Relaxed surfaces of YZrGa3 (Cmmm)

Miller indices refer to the conventional cell with roughly a = 4.1 Å, b = 24.4 Å, c = 4.1 Å. A slab's termination, or an adsorbate's site, needn't be the most stable one. Unless it was free, the lattice is the bulk crystal's, which may come from another functional.

A (010) slab (24 Ga, 8 Y and 8 Zr atoms), relaxed in r2SCAN:
40
Lattice="4.054 0 0 0 8.0477 0 0 0 38.6115" pbc="T T F"
Y 0.199 0.199 8.321
Y 0.199 4.223 8.321
Ga 2.226 2.212 8.951
Ga 2.226 6.235 8.951
Ga 0.199 2.212 10.657
Ga 0.199 6.236 10.657
Zr 2.227 0.201 11.134
Zr 2.227 4.225 11.134
Ga 0.199 0.201 13.107
Ga 2.226 2.213 13.105
Ga 0.199 4.225 13.107
Ga 2.226 6.237 13.105
Ga 0.2 2.213 14.988
Ga 0.2 6.237 14.988
Zr 2.226 0.201 15.22
Zr 2.226 4.225 15.22
Y 0.204 2.212 17.782
Y 0.204 6.236 17.782
Ga 2.23 0.201 18.49
Ga 2.23 4.224 18.49
Ga 2.229 2.212 20.12
Ga 2.229 6.236 20.12
Y 0.203 0.2 20.834
Y 0.203 4.224 20.834
Zr 2.233 2.214 23.396
Zr 2.233 6.238 23.396
Ga 0.207 0.203 23.627
Ga 0.207 4.227 23.627
Ga 2.234 0.202 25.501
Ga 0.207 2.214 25.51
Ga 2.234 4.226 25.501
Ga 0.207 6.238 25.51
Zr 2.233 2.215 27.477
Zr 2.233 6.238 27.477
Ga 0.205 0.202 27.953
Ga 0.205 4.226 27.953
Ga 0.205 2.214 29.662
Ga 0.205 6.237 29.662
Y 2.231 0.202 30.28
Y 2.231 4.226 30.28

A (131) slab (24 Ga, 8 Y and 8 Zr atoms), relaxed in r2SCAN:
40
Lattice="5.7119 0 0 -1.46 13.1767 0 0 0 24.8537" pbc="T T F"
Ga 4.243 2.973 7.683
Ga 3.013 8.606 8.035
Zr 1.383 3.441 8.071
Y 0.112 9.152 8.108
Ga -0.006 0.895 8.265
Ga 2.807 0.889 8.271
Y 4.188 5.795 8.467
Ga 1.363 6.462 8.554
Ga -0.069 11.901 8.889
Zr 2.789 11.614 9.124
Ga 1.416 2.217 10.465
Ga -0.083 7.56 10.528
Zr 4.279 2.569 10.595
Y 2.762 8.26 10.911
Ga -0.001 0.02 11.038
Ga 2.846 0.03 11.042
Y 1.411 4.889 11.296
Ga 4.271 5.56 11.464
Zr -0.028 10.761 11.679
Ga 2.83 10.908 11.79
Ga 4.299 1.34 13.064
Zr 1.445 1.487 13.175
Ga 2.859 6.688 13.39
Y 0.007 7.36 13.557
Ga 1.418 12.228 13.816
Ga 4.283 12.218 13.812
Y 4.367 3.988 13.942
Ga 1.5 4.688 14.325
Zr 2.85 9.679 14.259
Ga 0.002 10.032 14.388
Zr 4.34 0.634 15.73
Ga 1.487 0.348 15.964
Ga 0.055 5.787 16.299
Y 2.941 6.453 16.386
Ga 1.423 11.353 16.588
Ga 4.323 11.359 16.582
Y 1.306 3.096 16.746
Ga 4.116 3.643 16.818
Zr 0.034 8.807 16.783
Ga 2.886 9.275 17.171

A (111) slab (24 Ga, 8 Y and 8 Zr atoms), relaxed in r2SCAN:
40
Lattice="5.7119 0 0 1.4173 12.5424 0 0 0 26.2118" pbc="T T F"
Ga 1.369 1.733 7.705
Zr 4.197 2.325 8.004
Y 1.464 4.629 7.957
Ga 4.341 5.225 8.063
Ga 4.268 12.403 8.743
Ga 7.074 12.427 8.781
Ga 2.798 6.956 9.406
Y 5.638 7.578 9.602
Ga 5.687 10.45 9.859
Zr 2.834 10.236 10.12
Ga 4.279 1.631 10.592
Zr 1.427 2.022 10.645
Ga 1.408 5.156 10.844
Y 4.251 4.412 10.903
Ga 1.431 12.205 11.658
Ga 4.289 12.199 11.653
Ga 5.731 6.655 12.419
Y 2.871 7.377 12.463
Zr 5.73 9.969 12.818
Ga 2.874 10.128 12.883
Ga 1.463 1.439 13.329
Zr 4.319 1.598 13.393
Y 1.466 4.19 13.748
Ga 4.318 4.912 13.792
Ga 1.466 11.911 14.558
Ga 4.323 11.905 14.554
Y 5.798 7.155 15.308
Ga 2.929 6.411 15.368
Zr 2.911 9.545 15.567
Ga 5.77 9.936 15.619
Zr 1.503 1.331 16.092
Ga 4.362 1.117 16.353
Y 4.411 3.989 16.61
Ga 1.539 4.611 16.806
Ga 4.392 11.683 17.431
Ga 1.486 11.706 17.469
Ga 5.708 6.342 18.148
Zr 5.852 9.242 18.207
Y 2.873 6.938 18.255
Ga 2.968 9.834 18.506

A (111) slab (48 Ga, 16 Y and 16 Zr atoms), relaxed in r2SCAN:
80
Lattice="5.7119 0 0 2.8346 25.0848 0 0 0 26.6493" pbc="T T F"
Ga 2.97 0.29 7.976
Ga 5.524 0.298 7.964
Ga 5.724 7.539 8.495
Ga 7.225 20.058 8.534
Y 4.336 20.548 8.492
Y 2.86 8.16 8.577
Ga 4.208 23.409 8.57
Ga 2.796 11.044 8.791
Ga 1.393 2.081 9.017
Zr 5.623 10.341 9.034
Zr 7.071 23.012 9.061
Ga 2.799 14.478 9.196
Y 1.34 4.915 9.534
Ga 4.212 5.539 9.456
Y 2.748 17.364 9.539
Ga 5.634 18.038 9.467
Zr 4.256 2.346 9.565
Zr 5.662 15.044 9.578
Ga 4.307 12.603 10.321
Ga 7.036 12.59 10.321
Ga 2.824 -0.002 10.598
Ga 2.867 25.079 10.591
Ga 2.841 6.99 11.248
Ga 4.234 19.518 11.21
Y 5.683 7.742 11.425
Y 7.085 20.26 11.423
Zr 2.839 10.275 11.622
Ga 5.698 10.5 11.735
Zr 4.274 22.821 11.669
Ga 7.133 23.021 11.802
Zr 2.848 14.569 12.123
Ga 4.299 1.732 12.242
Zr 1.439 1.954 12.161
Ga 5.701 14.303 12.184
Y 4.297 4.522 12.401
Y 5.706 17.062 12.444
Ga 1.439 5.209 12.488
Ga 2.855 17.743 12.495
Ga 1.433 12.243 13.219
Ga 4.276 12.241 13.22
Ga 2.861 24.734 13.431
Ga 5.731 24.736 13.429
Ga 5.733 6.683 14.161
Y 2.875 7.37 14.249
Ga 7.152 19.234 14.154
Y 4.3 19.915 14.206
Ga 2.873 10.16 14.407
Zr 5.733 9.938 14.488
Zr 7.158 22.408 14.526
Ga 4.305 22.674 14.466
Ga 2.873 13.956 14.847
Ga 1.474 1.392 14.914
Zr 4.333 1.617 15.027
Zr 5.733 14.156 14.981
Y 1.489 4.15 15.224
Y 2.921 16.717 15.227
Ga 4.331 4.902 15.401
Ga 5.772 17.459 15.44
Ga 1.427 11.898 16.058
Ga 4.348 11.894 16.051
Ga 2.97 24.387 16.328
Ga 5.7 24.374 16.329
Y 5.832 6.977 17.115
Zr 2.916 9.546 17.085
Y 7.258 19.613 17.11
Zr 4.344 21.933 17.071
Ga 2.96 6.353 17.194
Ga 4.373 18.939 17.183
Ga 7.208 22.499 17.453
Zr 1.549 1.551 17.615
Ga 5.779 9.812 17.632
Zr 2.935 13.965 17.588
Ga 4.376 0.848 17.858
Y 4.312 3.732 18.072
Ga 5.799 13.568 18.079
Ga 2.781 16.919 18.116
Ga 1.448 4.353 18.154
Y 5.67 16.429 18.157
Ga 1.648 11.594 18.685
Ga 4.202 11.602 18.674

A (100) slab (36 Ga, 12 Y and 12 Zr atoms), relaxed in r2SCAN:
60
Lattice="4.054 0 0 0 24.9217 0 0 0 25.3596" pbc="T T F"
Y 0 4.837 7.539
Ga 2.027 7.253 7.481
Ga 2.027 17.669 7.481
Y 0 20.085 7.539
Ga 2.027 0 7.637
Ga 0 1.743 7.569
Ga 0 23.178 7.569
Ga 0 12.461 7.7
Zr 2.027 10.283 8.01
Zr 2.027 14.639 8.01
Ga 2.027 5.428 9.532
Ga 2.027 19.494 9.532
Ga 0 0 9.635
Zr 2.027 2.247 9.592
Zr 2.027 22.675 9.592
Y 0 7.824 9.677
Y 0 17.097 9.677
Ga 0 10.582 9.832
Ga 2.027 12.461 9.768
Ga 0 14.339 9.832
Ga 2.027 0 11.509
Ga 0 1.951 11.539
Ga 0 22.971 11.539
Y 0 4.741 11.622
Y 0 20.181 11.622
Ga 2.027 7.063 11.676
Ga 2.027 17.859 11.676
Zr 2.027 10.37 11.793
Ga 0 12.461 11.838
Zr 2.027 14.552 11.793
Ga 0 0 13.522
Zr 2.027 2.091 13.566
Zr 2.027 22.831 13.566
Ga 2.027 5.398 13.684
Y 0 7.72 13.738
Y 0 17.202 13.738
Ga 2.027 19.524 13.684
Ga 0 10.51 13.82
Ga 0 14.412 13.82
Ga 2.027 12.461 13.85
Ga 0 1.878 15.528
Ga 0 23.043 15.528
Ga 2.027 0 15.591
Y 0 4.636 15.682
Ga 0 12.461 15.724
Y 0 20.285 15.682
Ga 2.027 7.033 15.828
Zr 2.027 10.214 15.767
Zr 2.027 14.708 15.767
Ga 2.027 17.889 15.828
Zr 2.027 2.178 17.35
Zr 2.027 22.743 17.35
Ga 0 0 17.66
Ga 2.027 12.461 17.723
Y 0 7.624 17.82
Ga 0 10.718 17.791
Ga 0 14.204 17.791
Y 0 17.298 17.82
Ga 2.027 5.208 17.879
Ga 2.027 19.713 17.879

A (001) slab (18 Ga, 6 Y and 6 Zr atoms), relaxed in r2SCAN with the first 10 atoms held:
30
Lattice="4.0238 0 0 -2.0119 12.4609 0 0 0 25.4351" pbc="T T F"
Ga 2.012 0 11.704
Zr 0 2.105 11.704
Ga 0 5.425 11.704
Ga 2.012 7.036 11.704
Zr 2.012 10.356 11.704
Ga 0 0 13.731
Ga 2.012 1.921 13.731
Y 2.012 4.701 13.731
Y 0 7.76 13.731
Ga 0 10.539 13.731
Ga 2.012 0 7.601
Ga 0 5.32 7.555
Ga 2.012 7.141 7.555
Zr 0 2.113 7.91
Zr 2.012 10.348 7.91
Y 2.012 4.685 9.593
Y 0 7.776 9.593
Ga 0 0 9.704
Ga 2.012 1.917 9.738
Ga 0 10.543 9.738
Ga 2.012 0 15.64
Zr 0 2.231 15.684
Zr 2.012 10.23 15.684
Ga 0 5.374 15.879
Ga 2.012 7.087 15.879
Ga 0 0 17.63
Ga 2.012 1.686 17.749
Ga 0 10.775 17.749
Y 2.012 4.665 17.805
Y 0 7.796 17.805

A (241) slab (36 Ga, 12 Y and 12 Zr atoms), relaxed in r2SCAN with the first 23 atoms held:
60
Lattice="9.0516 0 0 -2.737 12.9717 0 0 0 25.4636" pbc="T T F"
Ga 1.789 11.126 10.781
Ga -0.921 7.51 10.889
Ga 2.71 0.25 11.112
Ga 3.604 5.963 11.336
Ga 0.894 2.346 11.444
Y 1.789 8.456 11.553
Zr 4.499 11.2 11.697
Ga 5.42 0.501 11.978
Zr 3.604 2.773 12.259
Y 6.315 5.517 12.403
Ga -1.843 11.627 12.512
Ga 4.499 8.01 12.62
Ga 8.13 0.751 12.844
Ga -0.027 6.464 13.067
Ga 6.315 2.847 13.175
Y -1.843 8.957 13.284
Zr 0.867 11.701 13.429
Ga 1.789 1.002 13.709
Zr -0.027 3.274 13.99
Y 2.683 6.018 14.134
Ga 3.578 12.127 14.243
Ga 0.867 8.511 14.351
Ga 4.499 1.252 14.575
Ga -1.725 12.274 7.893
Ga 8.212 1.176 8.002
Y 0.015 7.46 8.247
Ga -0.181 3.701 8.413
Ga 0.941 12.303 8.412
Zr 2.774 9.991 8.587
Zr 1.784 1.744 8.943
Y 4.323 4.583 8.929
Ga 5.477 10.684 8.865
Ga 2.763 7.169 9.016
Ga 3.592 12.721 9.083
Ga 7.154 5.317 9.382
Ga 4.511 1.766 9.564
Y 5.487 7.975 9.813
Zr -0.922 10.614 10.082
Ga 6.297 12.949 10.321
Zr 7.188 2.26 10.535
Y 0.945 5.055 10.663
Ga 2.701 3.257 14.812
Ga 5.366 6.908 14.855
Y 3.534 9.427 14.895
Zr 6.254 12.184 15.14
Ga 7.229 1.454 15.643
Zr 5.415 3.751 15.614
Y -1.014 6.42 15.856
Ga -0.151 12.727 16.101
Ga 6.366 8.984 16.17
Ga 0.898 1.748 16.472
Ga 1.685 7.442 16.736
Zr 2.624 12.546 16.742
Ga 8.06 3.666 16.765
Y -0.061 9.967 16.778
Zr 1.657 4.422 16.971
Ga 3.535 2.08 17.155
Ga 4.936 10.738 17.248
Y 4.441 7.274 17.545
Ga 2.657 9.837 17.752

A (132) slab (36 Ga, 12 Y and 12 Zr atoms), relaxed in r2SCAN with the first 23 atoms held:
60
Lattice="9.0111 0 0 -3.6207 12.7533 0 0 0 25.5809" pbc="T T F"
Y -0.027 5.556 10.856
Zr 2.682 2.828 11.188
Ga 1.77 11.454 11.215
Ga 4.478 7.838 11.353
Ga 0.885 0.578 11.624
Ga 2.682 6.072 11.895
Ga 5.39 2.456 12.033
Zr 4.478 11.082 12.06
Y -1.824 8.353 12.392
Ga 3.594 0.385 12.508
Y 5.39 5.171 12.625
Zr 8.099 2.442 12.956
Ga -1.824 11.069 12.983
Ga 0.885 7.452 13.122
Ga 6.302 0.193 13.393
Ga -0.912 5.686 13.663
Ga 1.797 2.07 13.802
Zr 0.885 10.697 13.829
Y 3.594 7.968 14.16
Ga 0 0 14.277
Y 1.797 4.786 14.393
Zr 4.506 2.057 14.725
Ga 3.594 10.683 14.752
Ga 2.624 8.89 7.869
Ga 8.104 1.418 8.097
Zr 0.938 3.732 8.095
Ga 0.869 6.96 8.223
Ga 0.353 10.051 8.222
Ga 3.568 3.042 8.399
Zr 2.655 11.748 8.666
Ga 1.716 1.14 8.828
Y 5.364 9.11 8.83
Y 3.453 5.888 9.002
Ga 5.426 11.92 9.301
Zr 6.234 3.237 9.557
Ga -0.905 8.256 9.603
Ga 4.462 0.926 9.67
Ga 6.247 6.363 9.891
Zr -0.938 11.466 10.316
Ga -0.059 2.772 10.358
Ga 7.192 0.763 10.721
Y 1.803 8.734 10.742
Ga 6.371 7.091 14.932
Ga -0.928 12.535 15.084
Zr -2.744 10.17 15.438
Ga 4.556 5.336 15.593
Ga 7.201 1.555 15.716
Y 0.053 7.566 16.001
Y 7.242 4.385 16.12
Ga 1.754 12.362 16.274
Zr 0.911 1.778 16.387
Ga -0.096 10.363 16.725
Ga 2.703 6.734 17.041
Zr 2.652 9.729 17.029
Ga 4.401 12.023 17.054
Ga 0.822 4.834 17.219
Ga 3.471 1.07 17.29
Y 5.432 7.59 17.518
Ga -2.015 12.018 17.485
Y 3.504 3.947 17.778

A (221) slab (36 Ga, 12 Y and 12 Zr atoms), relaxed in r2SCAN with the first 22 atoms held:
60
Lattice="9.0516 0 0 0.8944 12.5905 0 0 0 25.9194" pbc="T T F"
Zr 3.604 2.47 11.135
Y 1.789 8.196 11.217
Ga 8.13 0.387 11.436
Y 6.315 5.168 11.655
Zr 4.499 10.894 11.738
Ga 6.315 2.418 12.053
Ga 4.499 7.608 12.213
Ga 1.789 0.516 12.328
Ga 9.025 6.014 12.443
Ga 7.209 11.205 12.603
Zr 9.025 2.728 12.919
Y 7.209 8.454 13.001
Ga 4.499 0.645 13.22
Y 2.683 5.426 13.439
Zr 0.867 11.152 13.521
Ga 2.683 2.675 13.837
Ga 0.867 7.866 13.996
Ga 7.209 0.774 14.112
Ga 5.393 6.272 14.227
Ga 3.578 11.463 14.387
Zr 5.393 2.986 14.702
Y 3.578 8.712 14.785
Y 9.022 7.805 7.857
Y 4.536 4.756 8.163
Ga 7.417 12.553 8.185
Ga 4.676 1.8 8.542
Ga 2.719 7.18 8.469
Zr 2.782 10.157 8.577
Ga 7.26 5.486 8.695
Ga 0.969 12.447 8.673
Ga 5.524 10.817 8.824
Ga 2.744 0.177 9.403
Y 5.446 8.003 9.437
Zr 7.27 2.348 9.485
Y 0.907 4.939 9.812
Zr 8.157 10.52 10.084
Ga 0.917 2.076 10.152
Ga 8.105 7.328 10.443
Ga 5.434 0.248 10.613
Ga 3.589 5.777 10.62
Ga 1.772 10.991 10.923
Ga 0.884 0.885 15.026
Y 8.107 5.627 15.119
Zr 6.267 11.418 15.289
Ga 8.151 2.828 15.533
Ga 6.37 8.106 15.878
Ga 3.617 0.965 16.109
Ga 8.928 11.786 16.31
Zr 1.826 3.233 16.374
Ga 1.668 6.395 16.408
Y 9.012 8.962 16.663
Ga 6.331 1.117 16.939
Zr 2.664 11.535 16.943
Y 4.55 5.938 17.092
Ga 4.983 9.755 17.249
Ga 4.47 3.05 17.48
Ga 2.695 8.72 17.605
Ga 9 1.326 17.671
Ga 7.46 6.436 17.803
Zr 7.12 3.625 17.853

A (241) slab (36 Ga, 12 Y and 12 Zr atoms), relaxed in r2SCAN with the first 23 atoms held:
60
Lattice="9.0516 0 0 -2.737 12.9717 0 0 0 26.3507" pbc="T T F"
Ga -0.921 7.51 11.22
Ga 2.71 0.25 11.444
Ga 3.604 5.963 11.668
Ga 0.894 2.346 11.776
Y 1.789 8.456 11.885
Zr 4.499 11.2 12.029
Ga 5.42 0.501 12.31
Zr 3.604 2.773 12.59
Y 6.315 5.517 12.735
Ga -1.843 11.627 12.844
Ga 4.499 8.01 12.952
Ga 8.13 0.751 13.175
Ga -0.027 6.464 13.399
Ga 6.315 2.847 13.507
Y -1.843 8.957 13.616
Zr 0.867 11.701 13.76
Ga 1.789 1.002 14.041
Zr -0.027 3.274 14.322
Y 2.683 6.018 14.466
Ga 3.578 12.127 14.575
Ga 0.867 8.511 14.683
Ga 4.499 1.252 14.907
Ga 5.393 6.964 15.13
Ga 0.19 10.397 7.92
Ga -1.508 12.453 8.14
Ga 1.597 4.742 8.349
Y -0.003 7.47 8.477
Ga 1.097 12.602 8.771
Zr 2.747 10.102 8.895
Y 4.478 4.591 9.215
Ga 5.451 10.78 9.233
Zr 1.966 1.938 9.257
Ga 2.751 7.059 9.301
Ga 3.651 12.771 9.593
Ga 7.27 5.356 9.764
Ga 4.674 1.843 9.911
Y 5.463 8.002 10.14
Ga 9.023 0.099 10.417
Zr -0.992 10.588 10.484
Zr 7.243 2.315 10.951
Y 0.884 5.025 11.112
Ga 1.754 11.203 11.161
Ga 2.686 3.266 15.194
Y 3.577 9.452 15.233
Zr 6.279 12.152 15.398
Zr 5.456 3.764 15.91
Ga 7.237 1.405 16.002
Y -1.021 6.443 16.221
Ga -0.228 12.666 16.43
Ga 6.257 9.127 16.571
Ga 0.854 1.723 16.814
Ga 1.695 7.433 17.027
Ga 8.049 3.647 17.104
Y -0.008 9.915 17.108
Zr 2.489 12.6 17.053
Zr 1.629 4.417 17.433
Ga 3.508 1.896 17.529
Y 4.461 7.068 17.87
Ga 2.858 9.816 17.976
Ga 4.183 4.206 18.313
